Relaxed structures: Tl(0001) on Sn-ended Zr2SnC(0001) (211 MAX structure)

The metal film is strained to fit the substrate, and the learned potential PET-MAD placed it. DFT then relaxed the substrate's upper half and the film's two nearest planes, with the rest of the film rigid.

The strained film alone (28 Tl atoms), relaxed in r2SCAN+rVV10:
28
Lattice="-1.6828 8.7439 0 -8.4138 2.9146 0 0 0 34.9663" pbc="T T F"
Tl -1.915 2.79 20.929
Tl -7.688 3.61 20.968
Tl -4.561 4.867 20.976
Tl -1.431 6.127 21.003
Tl -7.212 6.948 20.966
Tl -4.086 8.205 20.956
Tl -6.729 10.278 21.003
Tl -3.107 1.242 23.748
Tl -2.639 4.56 23.747
Tl -8.408 5.404 23.746
Tl -5.274 6.652 23.74
Tl -5.763 3.331 23.757
Tl -2.163 7.9 23.757
Tl -7.917 8.729 23.77
Tl -1.91 2.753 26.416
Tl -7.679 3.586 26.416
Tl -4.554 4.835 26.416
Tl -1.429 6.084 26.416
Tl -7.198 6.917 26.416
Tl -4.073 8.166 26.416
Tl -6.718 10.248 26.416
Tl -3.112 1.227 29.175
Tl -5.756 3.309 29.175
Tl -2.631 4.558 29.175
Tl -8.4 5.39 29.175
Tl -5.275 6.64 29.175
Tl -2.15 7.889 29.175
Tl -7.92 8.721 29.175

The substrate's slab alone (14 C, 14 Sn and 28 Zr atoms), relaxed in r2SCAN+rVV10:
56
Lattice="-1.6828 8.7439 0 -8.4138 2.9146 0 0 0 34.9663" pbc="T T F"
Zr -3.367 1.947 5.5
Zr -8.415 4.862 5.5
Zr -5.05 4.862 5.5
Zr -1.684 4.862 5.5
Zr -6.733 7.777 5.5
Zr -3.367 7.777 5.5
Zr -8.415 10.691 5.5
C -0.001 0.004 6.723
C -5.05 2.919 6.723
C -1.684 2.919 6.723
C -6.732 5.834 6.723
C -3.367 5.834 6.723
C -8.415 8.748 6.723
C -5.05 8.748 6.723
Zr -1.684 0.976 7.977
Zr -6.732 3.89 7.977
Zr -3.367 3.89 7.977
Zr -8.415 6.805 7.977
Zr -5.05 6.805 7.977
Zr -1.684 6.805 7.977
Zr -6.732 9.72 7.977
Sn -3.365 1.943 10.399
Sn -8.414 4.858 10.399
Sn -5.048 4.858 10.399
Sn -1.683 4.858 10.399
Sn -6.731 7.772 10.399
Sn -3.365 7.772 10.399
Sn -8.414 10.687 10.399
Zr -1.683 0.971 12.805
Zr -6.731 3.886 12.805
Zr -3.365 3.886 12.805
Zr -8.414 6.801 12.805
Zr -5.048 6.801 12.805
Zr -1.683 6.801 12.805
Zr -6.731 9.715 12.805
C 0 0 14.052
C -5.048 2.914 14.052
C -1.683 2.914 14.052
C -6.731 5.829 14.052
C -3.366 5.829 14.052
C -8.414 8.744 14.052
C -5.048 8.744 14.052
Zr -3.365 1.944 15.295
Zr -8.414 4.858 15.295
Zr -5.048 4.858 15.295
Zr -1.683 4.858 15.295
Zr -6.731 7.773 15.295
Zr -3.365 7.773 15.295
Zr -8.414 10.687 15.295
Sn -1.683 0.97 17.868
Sn -6.731 3.885 17.868
Sn -3.366 3.885 17.868
Sn -8.414 6.799 17.868
Sn -5.049 6.799 17.868
Sn -1.683 6.799 17.868
Sn -6.731 9.714 17.868

The strained film alone (28 Tl atoms), relaxed in r2SCAN+rVV10:
28
Lattice="-1.6828 8.7439 0 -8.4138 2.9146 0 0 0 34.9663" pbc="T T F"
Tl -1.899 2.748 20.147
Tl -7.668 3.581 20.147
Tl -4.543 4.83 20.147
Tl -1.418 6.079 20.147
Tl -7.188 6.912 20.147
Tl -4.063 8.161 20.147
Tl -6.707 10.243 20.147
Tl -3.103 1.219 22.953
Tl -5.747 3.3 22.953
Tl -2.622 4.55 22.953
Tl -8.392 5.382 22.953
Tl -5.267 6.631 22.953
Tl -2.141 7.881 22.953
Tl -7.911 8.713 22.953
Tl -1.899 2.747 25.623
Tl -7.669 3.58 25.623
Tl -4.544 4.829 25.623
Tl -1.419 6.078 25.623
Tl -7.188 6.911 25.623
Tl -4.063 8.16 25.623
Tl -6.707 10.242 25.623
Tl -3.101 1.221 28.381
Tl -5.746 3.302 28.381
Tl -2.621 4.552 28.381
Tl -8.39 5.384 28.381
Tl -5.265 6.633 28.381
Tl -2.14 7.883 28.381
Tl -7.909 8.715 28.381
